Relaxed structures: P6422 TaSi2(10-10) on I4/mmm TaNi2(001)

2 cells of TaSi2(10-10) on 6 of TaNi2(001), with [0001] along [010]; the film is strained by −1.4% and −4.3% in the plane and +1.5% along its normal. The learned potential PET-MAD placed the film on the substrate, for up to three pairs of terminations. DFT then relaxed up to 6 Å on each side of the interface, with the rest of the substrate held and the rest of the film rigid, and the same atoms of each slab alone.

The interface (36 Ni, 36 Si and 36 Ta atoms), relaxed in r2SCAN+rVV10:
108
Lattice="6.2696 0 0 0 9.4045 0 0 0 38.4" pbc="T T F"
Ni 1.562 1.565 7.669
Ni 4.697 1.565 7.669
Ni 1.562 4.7 7.669
Ni 4.697 4.7 7.669
Ni 1.562 7.835 7.669
Ni 4.697 7.835 7.669
Ta 3.13 3.131 8.895
Ta 6.265 3.131 8.895
Ta 3.13 6.266 8.895
Ta 6.265 6.266 8.895
Ta 3.13 9.401 8.895
Ta 6.265 9.401 8.895
Ni 1.565 1.569 10.248
Ni 4.7 1.569 10.248
Ni 1.565 4.704 10.248
Ni 4.7 4.704 10.248
Ni 1.565 7.838 10.248
Ni 4.7 7.838 10.248
Ni 3.133 0.001 11.513
Ni 6.267 0.001 11.513
Ni 3.133 3.136 11.513
Ni 6.267 3.136 11.513
Ni 3.133 6.27 11.513
Ni 6.267 6.27 11.513
Ta 1.567 1.567 12.819
Ta 4.702 1.567 12.819
Ta 1.567 4.702 12.819
Ta 4.702 4.702 12.819
Ta 1.567 7.837 12.819
Ta 4.702 7.837 12.819
Ni 6.251 3.101 14.052
Ni 3.149 3.178 14.145
Ni 3.164 6.263 14.119
Ni 6.229 6.331 14.145
Ni 3.151 9.339 14.097
Ni 6.259 0.019 14.193
Ni 1.681 1.488 15.351
Ni 4.619 1.477 15.448
Ni 4.822 4.707 15.434
Ni 1.457 4.756 15.359
Ni 1.556 7.83 15.46
Ni 4.67 7.905 15.533
Ta 0.142 2.916 16.475
Ta 3.075 6.173 16.619
Ta 3.171 3.196 16.671
Ta 2.986 0.051 16.764
Ta 6.252 6.401 16.844
Ta 0.047 9.375 17.076
Ni 1.377 4.555 17.881
Ni 4.728 1.977 18.034
Ni 5.094 4.404 17.956
Ni 4.225 7.766 18.062
Ni 2.122 1.946 18.944
Ni 1.965 6.67 19.127
Si 4.057 0.432 19.244
Si 0.135 3.012 19.184
Si 3.966 5.683 19.218
Si 6.184 7.701 19.235
Si 1.898 8.99 19.261
Si 2.111 4.292 19.98
Ta 6.206 0.706 20.595
Ta 4.21 3.14 20.602
Ta 6.172 5.38 20.613
Ta 4.051 7.82 20.73
Si 2.07 1.865 21.371
Si 1.979 6.622 21.497
Si 4.121 0.793 22.037
Si 6.24 2.99 22.051
Si 4.116 5.504 22.071
Si 6.202 7.764 22.05
Ta 2.034 4.249 22.747
Ta 2.041 8.953 22.805
Si 6.203 0.791 23.372
Si 4.145 3.025 23.366
Si 6.204 5.487 23.382
Si 4.133 7.712 23.421
Si 2.044 1.91 24.045
Si 2.029 6.595 24.079
Ta 4.135 0.724 24.836
Ta 6.208 3.077 24.838
Ta 4.135 5.426 24.836
Ta 6.208 7.779 24.838
Si 2.038 4.253 25.608
Si 2.038 8.955 25.608
Si 6.206 0.67 26.264
Si 4.136 3.131 26.265
Si 6.206 5.372 26.264
Si 4.136 7.834 26.265
Ta 2.034 1.901 26.883
Ta 2.034 6.603 26.883
Si 4.119 0.698 27.613
Si 6.22 3.104 27.614
Si 4.119 5.4 27.613
Si 6.22 7.806 27.614
Si 2.036 4.252 28.178
Si 2.036 8.954 28.178
Ta 6.227 0.708 28.987
Ta 4.114 3.095 28.993
Ta 6.227 5.41 28.987
Ta 4.114 7.797 28.993
Si 2.034 1.898 29.845
Si 2.034 6.6 29.845
Si 4.22 0.67 30.523
Si 6.137 3.131 30.518
Si 4.22 5.372 30.523
Si 6.137 7.833 30.518
Ta 2.044 4.249 30.815
Ta 2.044 8.951 30.815

The strained slab of P6422 TaSi2(10-10) alone (36 Si and 18 Ta atoms), relaxed in r2SCAN+rVV10:
54
Lattice="6.2696 0 0 0 9.4045 0 0 0 25.6" pbc="T T F"
Si 3.872 0.908 7.008
Si 0.187 2.883 7.009
Si 3.872 5.61 7.008
Si 0.187 7.585 7.009
Si 2.029 4.247 7.547
Si 2.029 8.949 7.547
Ta 6.152 0.648 8.331
Ta 4.176 3.144 8.332
Ta 6.152 5.35 8.331
Ta 4.176 7.846 8.332
Si 2.029 1.896 8.979
Si 2.029 6.598 8.979
Si 4.094 0.812 9.747
Si 6.234 2.98 9.748
Si 4.094 5.514 9.747
Si 6.234 7.682 9.748
Ta 2.029 4.247 10.436
Ta 2.029 8.95 10.436
Si 6.202 0.775 11.056
Si 4.127 3.019 11.057
Si 6.202 5.477 11.056
Si 4.127 7.721 11.057
Si 2.029 1.897 11.72
Si 2.029 6.599 11.72
Ta 4.128 0.72 12.517
Ta 6.2 3.073 12.518
Ta 4.128 5.422 12.517
Ta 6.2 7.775 12.518
Si 2.031 4.249 13.289
Si 2.031 8.951 13.289
Si 6.198 0.666 13.944
Si 4.128 3.128 13.945
Si 6.198 5.368 13.944
Si 4.128 7.83 13.945
Ta 2.027 1.897 14.563
Ta 2.027 6.599 14.563
Si 4.112 0.694 15.294
Si 6.212 3.1 15.295
Si 4.112 5.396 15.294
Si 6.212 7.803 15.295
Si 2.028 4.248 15.859
Si 2.028 8.95 15.859
Ta 6.219 0.704 16.668
Ta 4.107 3.091 16.674
Ta 6.219 5.406 16.668
Ta 4.107 7.794 16.674
Si 2.027 1.894 17.526
Si 2.027 6.597 17.526
Si 4.212 0.666 18.203
Si 6.129 3.127 18.199
Si 4.212 5.369 18.203
Si 6.129 7.829 18.199
Ta 2.037 4.245 18.496
Ta 2.037 8.947 18.496

The interface (36 Ni, 36 Si and 36 Ta atoms), relaxed in r2SCAN+rVV10:
108
Lattice="6.2696 0 0 0 9.4045 0 0 0 38.4" pbc="T T F"
Ni 1.562 1.565 7.536
Ni 4.697 1.565 7.536
Ni 1.562 4.7 7.536
Ni 4.697 4.7 7.536
Ni 1.562 7.835 7.536
Ni 4.697 7.835 7.536
Ta 3.13 3.131 8.762
Ta 6.265 3.131 8.762
Ta 3.13 6.266 8.762
Ta 6.265 6.266 8.762
Ta 3.13 9.401 8.762
Ta 6.265 9.401 8.762
Ni 1.565 1.569 10.114
Ni 4.7 1.569 10.114
Ni 1.565 4.704 10.114
Ni 4.7 4.704 10.114
Ni 1.565 7.838 10.114
Ni 4.7 7.838 10.114
Ni 3.133 0.001 11.38
Ni 6.267 0.001 11.38
Ni 3.133 3.136 11.38
Ni 6.267 3.136 11.38
Ni 3.133 6.27 11.38
Ni 6.267 6.27 11.38
Ta 1.567 1.567 12.685
Ta 4.702 1.567 12.685
Ta 1.567 4.702 12.685
Ta 4.702 4.702 12.685
Ta 1.567 7.837 12.685
Ta 4.702 7.837 12.685
Ni 3.135 6.27 13.932
Ni 6.234 0.029 13.983
Ni 0.038 3.109 13.985
Ni 3.087 3.154 14.016
Ni 0.001 6.269 14.028
Ni 3.182 9.386 14.015
Ni 1.562 1.484 15.314
Ni 4.712 1.655 15.314
Ni 1.502 4.724 15.318
Ni 4.735 4.652 15.267
Ni 4.771 7.817 15.313
Ni 1.532 7.889 15.268
Ta 3.134 6.271 16.382
Ta 6.241 0.019 16.599
Ta 3.23 0.053 16.592
Ta 0.033 3.123 16.605
Ta 3.049 3.079 16.596
Ta 6.266 6.274 16.731
Ni 4.624 4.65 17.745
Ni 1.648 7.901 17.749
Ni 1.375 1.398 18.509
Ni 4.87 1.692 18.503
Ni 2.22 5.25 18.472
Ni 4.029 7.237 18.494
Si 2.832 3.129 19.265
Si 3.404 9.366 19.26
Ta 0.232 3.878 19.394
Ta 6.008 8.618 19.385
Si 4.315 5.227 19.862
Si 1.925 7.265 19.856
Si 6.253 1.543 20.464
Si 6.255 6.251 20.773
Ta 2.155 5.041 21.334
Ta 4.087 7.463 21.337
Ta 2.038 0.375 21.373
Ta 4.208 2.728 21.374
Si 0.032 3.881 22.119
Si 6.213 8.624 22.113
Si 4.154 0.345 22.752
Si 2.091 2.755 22.753
Si 4.192 4.986 22.811
Si 2.051 7.521 22.811
Ta 6.257 1.55 23.472
Ta 6.257 6.253 23.478
Si 2.088 0.319 24.095
Si 4.157 2.781 24.095
Si 2.09 5.003 24.091
Si 4.153 7.502 24.09
Si 6.26 3.901 24.776
Si 6.254 8.605 24.774
Ta 4.158 0.376 25.558
Ta 2.086 2.725 25.557
Ta 4.158 5.078 25.558
Ta 2.086 7.427 25.557
Si 6.259 1.551 26.335
Si 6.259 6.253 26.335
Si 2.069 0.411 26.972
Si 4.177 2.69 26.97
Si 2.069 5.114 26.972
Si 4.177 7.393 26.97
Ta 6.255 3.902 27.62
Ta 6.255 8.604 27.62
Si 4.181 0.471 28.267
Si 2.063 2.63 28.265
Si 4.181 5.174 28.267
Si 2.063 7.332 28.265
Si 6.256 1.549 29.14
Si 6.256 6.251 29.14
Ta 2.116 0.299 29.692
Ta 4.129 2.806 29.689
Ta 2.116 5.001 29.692
Ta 4.129 7.508 29.689
Si 6.256 3.905 30.486
Si 6.256 8.607 30.486
Si 4.395 0.588 30.974
Si 1.858 2.521 30.967
Si 4.395 5.29 30.974
Si 1.858 7.223 30.967

The strained slab of P6422 TaSi2(10-10) alone (36 Si and 18 Ta atoms), relaxed in r2SCAN+rVV10:
54
Lattice="6.2696 0 0 0 9.4045 0 0 0 25.6" pbc="T T F"
Ta 6.264 3.904 7.029
Ta 6.264 8.607 7.029
Si 4.073 0.245 7.341
Si 2.19 2.871 7.336
Si 4.073 4.946 7.341
Si 2.191 7.573 7.336
Si 6.264 1.553 8.044
Si 6.264 6.255 8.043
Ta 2.081 0.399 8.897
Ta 4.179 2.711 8.896
Ta 2.081 5.101 8.897
Ta 4.179 7.413 8.896
Si 6.265 3.905 9.691
Si 6.265 8.607 9.691
Si 4.185 0.316 10.283
Si 2.075 2.792 10.283
Si 4.185 5.019 10.283
Si 2.075 7.494 10.283
Ta 6.265 1.554 10.997
Ta 6.265 6.256 10.997
Si 2.099 0.313 11.616
Si 4.161 2.794 11.616
Si 2.099 5.016 11.616
Si 4.161 7.497 11.616
Si 6.265 3.905 12.31
Si 6.265 8.607 12.31
Ta 4.166 0.379 13.075
Ta 2.094 2.728 13.074
Ta 4.166 5.081 13.075
Ta 2.094 7.43 13.074
Si 6.267 1.554 13.852
Si 6.267 6.256 13.852
Si 2.077 0.415 14.489
Si 4.185 2.693 14.487
Si 2.077 5.117 14.489
Si 4.185 7.396 14.487
Ta 6.263 3.905 15.137
Ta 6.263 8.607 15.137
Si 4.189 0.475 15.784
Si 2.071 2.633 15.782
Si 4.189 5.177 15.784
Si 2.071 7.335 15.782
Si 6.264 1.552 16.657
Si 6.264 6.254 16.657
Ta 2.124 0.302 17.209
Ta 4.137 2.809 17.206
Ta 2.124 5.004 17.209
Ta 4.137 7.511 17.206
Si 6.264 3.908 18.003
Si 6.264 8.61 18.003
Si 4.403 0.591 18.491
Si 1.866 2.524 18.484
Si 4.403 5.293 18.491
Si 1.866 7.226 18.484
